Relaxed structures: I4/mmm Bi2O2Te(103) on F-43m VFeSb(110)

2 cells of Bi2O2Te(103) on 3 of VFeSb(110), with [010] along [1-10]; the film is strained by +2.0% and −1.2% in the plane and −0.3% along its normal. The learned potential PET-MAD placed the film on the substrate, for up to three pairs of terminations. DFT then relaxed up to 6 Å on each side of the interface, with the rest of the substrate held and the rest of the film rigid, and the same atoms of each slab alone.

The interface (32 Bi, 33 Fe, 32 O, 33 Sb, 16 Te and 33 V atoms), relaxed in r2SCAN+rVV10:
179
Lattice="4.0576 0 0 0 17.2148 0 0 0 57.6" pbc="T T F"
Sb 4.057 2.68 6.663
Sb 4.057 8.418 6.663
Sb 4.057 14.156 6.663
Fe 2.029 4.205 7.09
V 4.056 5.588 7.087
Fe 2.029 9.943 7.09
V 4.056 11.326 7.087
Fe 2.029 15.681 7.09
V 4.056 17.064 7.087
V 2.029 2.849 8.788
V 2.029 8.587 8.788
V 2.029 14.325 8.788
Fe 4.056 1.352 8.868
Fe 4.056 7.09 8.868
Fe 4.056 12.828 8.868
Sb 2.027 5.712 9
Sb 2.027 11.451 9
Sb 2.027 17.189 9
Sb 4.056 2.826 10.888
Sb 4.056 8.564 10.888
Sb 4.056 14.302 10.888
Fe 2.026 4.268 11.002
V 0.001 5.696 10.984
Fe 2.026 10.006 11.002
V 0.001 11.435 10.984
Fe 2.026 15.744 11.002
V 0.001 17.173 10.984
Sb 2.029 0 12.964
Fe 0 1.435 12.964
V 2.029 2.869 12.964
Sb 2.029 5.738 12.964
Fe 0 7.173 12.964
V 2.029 8.607 12.964
Sb 2.029 11.477 12.964
Fe 0 12.911 12.964
V 2.029 14.346 12.964
V 0 0 14.993
Sb 0 2.869 14.993
Fe 2.029 4.304 14.993
V 0 5.738 14.993
Sb 0 8.607 14.993
Fe 2.029 10.042 14.993
V 0 11.477 14.993
Sb 0 14.346 14.993
Fe 2.029 15.78 14.993
Sb 2.029 0 17.022
Fe 0 1.435 17.022
V 2.029 2.869 17.022
Sb 2.029 5.738 17.022
Fe 0 7.173 17.022
V 2.029 8.607 17.022
Sb 2.029 11.477 17.022
Fe 0 12.911 17.022
V 2.029 14.346 17.022
V 0 0 19.051
Sb 0 2.869 19.051
Fe 2.029 4.304 19.051
V 0 5.738 19.051
Sb 0 8.607 19.051
Fe 2.029 10.042 19.051
V 0 11.477 19.051
Sb 0 14.346 19.051
Fe 2.029 15.78 19.051
Sb 2.029 0 21.08
Fe 0 1.435 21.08
V 2.029 2.869 21.08
Sb 2.029 5.738 21.08
Fe 0 7.173 21.08
V 2.029 8.607 21.08
Sb 2.029 11.477 21.08
Fe 0 12.911 21.08
V 2.029 14.346 21.08
V 0.005 0.007 23.09
Sb 0.025 2.882 23.098
Fe 2.053 4.304 23.095
V 0.01 5.747 23.066
Sb 4.037 8.65 23.073
Fe 2.007 10.078 23.149
V 4.044 11.494 23.132
Sb 4.053 14.338 23.13
Fe 2.025 15.785 23.115
Sb 2.041 0.072 25.083
Fe 0.012 1.492 25.139
V 2.092 2.924 25.149
Sb 2.049 5.761 25.063
Fe 0.013 7.199 25.052
V 1.983 8.605 25.109
Sb 2.002 11.484 25.193
Fe 4.034 12.918 25.22
V 2.019 14.391 25.176
V 0.048 5.762 26.983
Sb 4.046 14.545 27.099
Fe 2.02 15.905 27.081
V 0.018 0.16 27.167
Sb 0.114 2.89 27.211
Sb 3.956 8.512 27.169
V 4.021 11.383 27.178
Fe 2.213 4.505 27.256
Fe 1.945 10.072 27.341
O 1.271 5.845 28.269
O 4.03 12.434 28.623
Te 2.025 0.327 29.081
Bi 1.996 11.65 29.461
Bi 2.392 3.613 29.857
Te 1.795 8.844 29.973
Bi 3.947 6.346 30.238
Bi 1.88 14.828 30.341
O 1.772 5.513 31.06
O 3.897 14.42 31.1
O 3.87 6.811 32.487
O 1.863 15.437 32.491
Bi 1.864 0.611 33.119
Te 3.892 3.04 33.148
Bi 3.88 9.205 33.081
Te 1.852 11.686 33.17
Bi 1.839 6.009 33.294
Bi 3.896 14.623 33.293
O 3.889 16.828 33.847
O 1.847 8.209 33.851
O 1.856 0.876 35.321
O 3.885 9.484 35.321
Bi 1.855 3.114 35.908
Bi 3.884 11.722 35.908
Te 3.884 5.856 36.034
Te 1.856 14.464 36.034
Bi 3.885 0.034 36.153
Bi 1.856 8.641 36.153
O 3.883 2.25 36.748
O 1.854 10.857 36.748
O 1.856 3.569 38.212
O 3.885 12.177 38.212
Bi 1.855 5.807 38.799
Bi 3.884 14.415 38.799
Te 3.884 8.549 38.925
Te 1.856 17.157 38.925
Bi 3.885 2.727 39.044
Bi 1.856 11.334 39.044
O 3.883 4.942 39.639
O 1.854 13.55 39.639
O 1.856 6.262 41.103
O 3.885 14.87 41.103
Bi 1.855 8.5 41.69
Bi 3.884 17.108 41.69
Te 1.856 2.635 41.816
Te 3.884 11.242 41.816
Bi 3.885 5.42 41.935
Bi 1.856 14.027 41.935
O 3.883 7.636 42.53
O 1.854 16.243 42.53
O 3.885 0.348 43.994
O 1.856 8.955 43.994
Bi 3.884 2.586 44.581
Bi 1.855 11.193 44.581
Te 1.856 5.328 44.707
Te 3.884 13.935 44.707
Bi 3.885 8.112 44.826
Bi 1.856 16.72 44.826
O 1.854 1.721 45.421
O 3.883 10.328 45.421
O 3.88 3.083 46.855
O 1.851 11.69 46.855
Bi 3.853 5.263 47.369
Bi 1.824 13.87 47.369
Te 1.947 8.039 47.602
Te 3.976 16.646 47.602
Bi 1.824 2.196 47.832
Bi 3.853 10.803 47.832
O 1.835 4.469 48.277
O 3.863 13.076 48.277
O 3.84 5.679 49.705
O 1.811 14.287 49.705
Bi 3.615 7.881 50.233
Bi 1.586 16.488 50.233
Te 3.882 2.164 50.382
Te 1.853 10.772 50.382
Bi 1.787 4.859 50.476
Bi 3.816 13.466 50.476
O 1.804 7.001 51.017
O 3.833 15.608 51.017

The strained slab of I4/mmm Bi2O2Te(103) alone (32 Bi, 32 O and 16 Te atoms), relaxed in r2SCAN+rVV10:
80
Lattice="4.0576 0 0 0 17.2148 0 0 0 34.56" pbc="T T F"
O 3.831 4.238 6.594
O 1.905 12.845 6.593
Te 3.959 0.416 7.25
Bi 3.813 6.398 7.167
Te 1.778 9.025 7.249
Bi 1.924 15.005 7.166
Bi 1.547 3.364 7.39
Bi 0.13 11.973 7.389
O 1.789 5.547 7.951
O 3.948 14.156 7.951
O 3.844 6.757 9.364
O 1.892 15.364 9.363
Bi 1.854 0.431 9.827
Bi 3.89 9.039 9.826
Te 4 3.18 10.022
Te 1.734 11.789 10.021
Bi 1.805 5.978 10.261
Bi 3.933 14.586 10.261
O 1.812 8.151 10.785
O 3.923 16.759 10.785
O 1.854 0.896 12.234
O 3.883 9.503 12.234
Bi 1.853 3.134 12.821
Bi 3.882 11.741 12.821
Te 3.882 5.875 12.947
Te 1.853 14.483 12.947
Bi 3.883 0.053 13.066
Bi 1.854 8.66 13.066
O 3.881 2.269 13.661
O 1.852 10.876 13.661
O 1.854 3.589 15.125
O 3.883 12.196 15.125
Bi 1.853 5.827 15.712
Bi 3.882 14.434 15.712
Te 3.882 8.569 15.838
Te 1.853 17.176 15.838
Bi 3.883 2.746 15.957
Bi 1.854 11.353 15.957
O 3.881 4.962 16.552
O 1.852 13.569 16.552
O 1.854 6.282 18.016
O 3.883 14.889 18.016
Bi 1.853 8.52 18.604
Bi 3.882 17.127 18.604
Te 1.853 2.654 18.729
Te 3.882 11.261 18.729
Bi 3.883 5.439 18.848
Bi 1.854 14.046 18.848
O 3.881 7.655 19.443
O 1.852 16.262 19.443
O 3.883 0.367 20.907
O 1.854 8.975 20.907
Bi 3.882 2.605 21.494
Bi 1.853 11.213 21.494
Te 1.853 5.347 21.62
Te 3.882 13.954 21.62
Bi 3.883 8.132 21.739
Bi 1.854 16.739 21.739
O 1.852 1.74 22.334
O 3.881 10.348 22.334
O 3.878 3.102 23.768
O 1.849 11.709 23.768
Bi 3.85 5.282 24.282
Bi 1.822 13.889 24.282
Te 1.945 8.058 24.515
Te 3.974 16.666 24.515
Bi 1.822 2.215 24.745
Bi 3.851 10.822 24.745
O 1.832 4.488 25.19
O 3.861 13.096 25.19
O 3.838 5.699 26.618
O 1.809 14.306 26.618
Bi 3.613 7.9 27.146
Bi 1.584 16.508 27.146
Te 3.88 2.184 27.295
Te 1.851 10.791 27.295
Bi 1.785 4.878 27.389
Bi 3.814 13.486 27.389
O 1.802 7.02 27.93
O 3.831 15.628 27.93
